Relaxed structures: Pnma Ir2Si(010) on P63mc AlN(11-20)

2 cells of Ir2Si(010) on 3 of AlN(11-20), with [100] along [1-100]; the film is strained by +2.0% and −2.5% in the plane and +0.5% along its normal. The learned potential PET-MAD placed the film on the substrate, for up to three pairs of terminations. DFT then relaxed up to 6 Å on each side of the interface, with the rest of the substrate held and the rest of the film rigid, and the same atoms of each slab alone.

The interface (72 Al, 48 Ir, 72 N and 24 Si atoms), relaxed in r2SCAN+rVV10:
216
Lattice="0 5.3721 0 -14.9154 0 0 0 0 43.2" pbc="T T F"
N -11.808 0.896 7.013
N -6.837 0.896 7.013
N -1.865 0.896 7.013
N -14.293 4.478 7.014
N -9.321 4.478 7.014
N -4.349 4.478 7.014
Al -10.046 0.734 7.185
Al -5.074 0.734 7.185
Al -0.102 0.734 7.185
Al -12.53 4.64 7.181
Al -7.559 4.64 7.181
Al -2.587 4.64 7.181
N -14.324 1.79 8.534
Al -12.428 1.804 8.497
N -9.353 1.79 8.534
Al -7.456 1.804 8.497
N -4.381 1.79 8.534
Al -2.484 1.804 8.497
N -11.838 3.582 8.532
Al -9.943 3.568 8.496
N -6.867 3.582 8.532
Al -4.971 3.568 8.496
N -1.895 3.582 8.532
Al 0.001 3.568 8.496
N -11.853 0.905 10.089
Al -9.953 0.891 10.108
N -6.881 0.905 10.089
Al -4.981 0.891 10.108
N -1.909 0.905 10.089
Al -0.009 0.891 10.108
N -14.338 4.468 10.089
Al -12.438 4.482 10.107
N -9.366 4.468 10.089
Al -7.466 4.482 10.107
N -4.395 4.468 10.089
Al -2.494 4.482 10.107
N -14.333 1.79 11.642
Al -12.438 1.794 11.644
N -9.361 1.79 11.642
Al -7.466 1.794 11.644
N -4.39 1.79 11.642
Al -2.494 1.794 11.644
N -11.848 3.582 11.641
Al -9.952 3.579 11.643
N -6.876 3.582 11.641
Al -4.98 3.579 11.643
N -1.904 3.582 11.641
Al -0.009 3.579 11.643
N -11.849 0.895 13.19
Al -9.952 0.895 13.19
N -6.878 0.895 13.19
Al -4.98 0.895 13.19
N -1.906 0.895 13.19
Al -0.008 0.895 13.19
N -14.335 4.477 13.19
Al -12.438 4.477 13.19
N -9.364 4.477 13.19
Al -7.466 4.477 13.19
N -4.392 4.477 13.19
Al -2.494 4.477 13.19
N -14.335 1.791 14.741
Al -12.438 1.791 14.741
N -9.364 1.791 14.741
Al -7.466 1.791 14.741
N -4.392 1.791 14.741
Al -2.494 1.791 14.741
N -11.849 3.581 14.741
Al -9.952 3.581 14.741
N -6.878 3.581 14.741
Al -4.98 3.581 14.741
N -1.906 3.581 14.741
Al -0.008 3.581 14.741
N -11.849 0.895 16.292
Al -9.952 0.895 16.292
N -6.878 0.895 16.292
Al -4.98 0.895 16.292
N -1.906 0.895 16.292
Al -0.008 0.895 16.292
N -14.335 4.477 16.292
Al -12.438 4.477 16.292
N -9.364 4.477 16.292
Al -7.466 4.477 16.292
N -4.392 4.477 16.292
Al -2.494 4.477 16.292
N -14.335 1.791 17.843
Al -12.438 1.791 17.843
N -9.364 1.791 17.843
Al -7.466 1.791 17.843
N -4.392 1.791 17.843
Al -2.494 1.791 17.843
N -11.849 3.581 17.843
Al -9.952 3.581 17.843
N -6.878 3.581 17.843
Al -4.98 3.581 17.843
N -1.906 3.581 17.843
Al -0.008 3.581 17.843
N -11.855 0.893 19.399
Al -9.958 0.892 19.387
N -6.873 0.891 19.381
Al -4.975 0.899 19.393
N -1.9 0.9 19.399
Al -0.003 0.893 19.399
N -14.333 4.469 19.405
Al -12.435 4.469 19.413
N -9.371 4.473 19.396
Al -7.47 4.478 19.385
N -4.384 4.483 19.388
Al -2.488 4.481 19.398
N -9.362 1.787 20.927
Al -7.467 1.794 20.916
N -4.38 1.81 20.936
Al -2.489 1.807 20.943
Al -9.962 3.57 20.947
N -6.875 3.578 20.925
Al -4.978 3.594 20.936
N -14.341 1.775 20.963
Al -12.445 1.777 20.961
Al -14.913 3.573 20.96
N -11.86 3.572 20.986
N -1.895 3.596 20.96
N -6.847 0.871 22.432
N -11.831 0.87 22.497
Al -9.95 0.876 22.466
Al -4.974 0.915 22.491
N -1.903 0.907 22.513
Al -0.018 0.87 22.524
N -14.317 4.471 22.531
N -9.359 4.476 22.481
Al -7.478 4.487 22.457
N -4.376 4.526 22.464
Al -2.505 4.51 22.506
Al -12.426 4.45 22.583
N -9.263 1.803 23.921
N -4.379 1.915 23.938
N -6.854 3.561 23.932
N -14.311 1.812 23.976
Al -7.365 1.766 23.959
Al -2.556 1.873 23.97
Al -0.055 3.518 23.993
N -1.888 3.583 23.99
Al -4.968 3.667 24.006
Al -12.474 1.679 24.064
N -11.788 3.528 24.133
Al -9.89 3.601 24.066
Si -9.435 1.262 25.607
Si -7.025 3.817 25.712
Ir -12.024 5.088 25.817
Ir -4.268 1.867 26.098
Ir -2.009 4.102 26.081
Ir -14.348 1.606 26.161
Ir -11.363 2.424 26.216
Si -1.847 1.042 26.303
Ir -7.074 1.179 26.31
Si -14.153 4.119 26.331
Ir -9.295 4.407 26.301
Ir -4.799 4.647 26.26
Si -13.079 0.724 28.049
Si -3.415 3.335 27.993
Ir -5.849 2.975 28.109
Ir -0.403 5.103 28.134
Ir -3.152 0.385 28.229
Ir -10.735 0.536 28.152
Si -5.59 0.616 28.215
Ir -8.606 2.361 28.211
Ir -1.14 2.43 28.175
Si -10.805 3.502 28.228
Ir -13.313 3.095 28.325
Ir -7.821 5.033 28.396
Ir -4.148 2.098 30.15
Si -9.326 1.1 30.151
Si -1.887 1.129 30.188
Ir -14.395 1.357 30.198
Ir -11.595 2.122 30.209
Si -7.133 3.719 30.207
Si -14.602 3.818 30.209
Ir -9.583 4.072 30.23
Ir -2.089 4.059 30.191
Ir -4.868 4.737 30.165
Ir -12.335 4.835 30.167
Ir -6.891 1.375 30.256
Ir -10.627 0.438 32.183
Ir -3.169 0.438 32.183
Si -13.069 0.676 32.177
Si -5.611 0.676 32.177
Ir -8.589 2.39 32.198
Ir -1.131 2.39 32.198
Ir -13.302 3.124 32.185
Ir -5.844 3.124 32.185
Si -10.858 3.363 32.174
Si -3.401 3.363 32.174
Ir -7.88 5.076 32.203
Ir -0.423 5.076 32.203
Ir -14.322 1.358 34.145
Ir -6.864 1.358 34.145
Ir -9.608 4.046 34.145
Ir -2.15 4.046 34.145
Si -9.361 1.104 34.209
Si -1.903 1.104 34.209
Ir -11.636 2.122 34.163
Ir -4.178 2.122 34.163
Si -14.57 3.79 34.208
Si -7.112 3.79 34.208
Ir -12.293 4.808 34.167
Ir -4.835 4.808 34.167
Ir -10.652 0.404 36.122
Ir -3.194 0.404 36.122
Ir -8.61 2.353 36.092
Ir -1.153 2.353 36.092
Ir -13.277 3.093 36.12
Ir -5.82 3.093 36.12
Ir -7.859 5.04 36.091
Ir -0.402 5.04 36.091
Si -13.137 0.656 36.215
Si -5.68 0.656 36.215
Si -10.791 3.338 36.216
Si -3.333 3.338 36.216

The strained slab of Pnma Ir2Si(010) alone (48 Ir and 24 Si atoms), relaxed in r2SCAN+rVV10:
72
Lattice="0 5.3721 0 -14.9154 0 0 0 0 24" pbc="T T F"
Si -9.422 1.169 6.96
Si -1.965 1.169 6.96
Si -14.501 3.856 6.96
Si -7.043 3.856 6.96
Ir -14.374 1.45 7.077
Ir -6.916 1.45 7.077
Ir -11.577 2.185 7.088
Ir -4.12 2.185 7.088
Ir -9.549 4.136 7.077
Ir -2.092 4.135 7.077
Ir -12.346 4.871 7.088
Ir -4.888 4.871 7.088
Si -13.06 0.741 8.987
Si -5.602 0.741 8.987
Ir -8.585 2.393 8.999
Ir -1.127 2.393 8.999
Si -10.863 3.427 8.987
Si -3.406 3.427 8.987
Ir -7.88 5.079 8.999
Ir -0.422 5.079 8.999
Ir -10.604 0.463 9.051
Ir -3.146 0.463 9.051
Ir -13.319 3.149 9.051
Ir -5.861 3.149 9.051
Si -9.322 1.128 11.002
Si -1.865 1.128 11.002
Ir -14.371 1.386 11.008
Ir -6.914 1.386 11.008
Ir -11.591 2.124 10.991
Ir -4.134 2.124 10.991
Si -14.6 3.813 11.003
Si -7.143 3.813 11.003
Ir -9.55 4.074 11.006
Ir -2.093 4.073 11.006
Ir -12.332 4.809 10.991
Ir -4.875 4.809 10.991
Ir -10.624 0.452 12.991
Ir -3.167 0.452 12.991
Si -13.066 0.69 12.985
Si -5.608 0.69 12.985
Ir -8.586 2.404 13.006
Ir -1.129 2.404 13.006
Ir -13.299 3.138 12.993
Ir -5.842 3.138 12.993
Si -10.856 3.377 12.982
Si -3.398 3.377 12.982
Ir -7.878 5.09 13.01
Ir -0.42 5.09 13.01
Si -9.358 1.118 15.016
Si -1.9 1.118 15.016
Ir -14.319 1.372 14.952
Ir -6.862 1.372 14.952
Ir -11.633 2.136 14.971
Ir -4.176 2.136 14.971
Si -14.567 3.804 15.015
Si -7.11 3.804 15.015
Ir -9.605 4.06 14.953
Ir -2.147 4.06 14.953
Ir -12.29 4.822 14.975
Ir -4.833 4.822 14.975
Ir -10.649 0.418 16.93
Ir -3.192 0.418 16.93
Ir -8.608 2.367 16.9
Ir -1.15 2.367 16.9
Ir -13.275 3.107 16.928
Ir -5.817 3.107 16.928
Ir -7.857 5.054 16.899
Ir -0.399 5.054 16.899
Si -13.135 0.67 17.022
Si -5.677 0.67 17.022
Si -10.788 3.352 17.024
Si -3.331 3.352 17.024
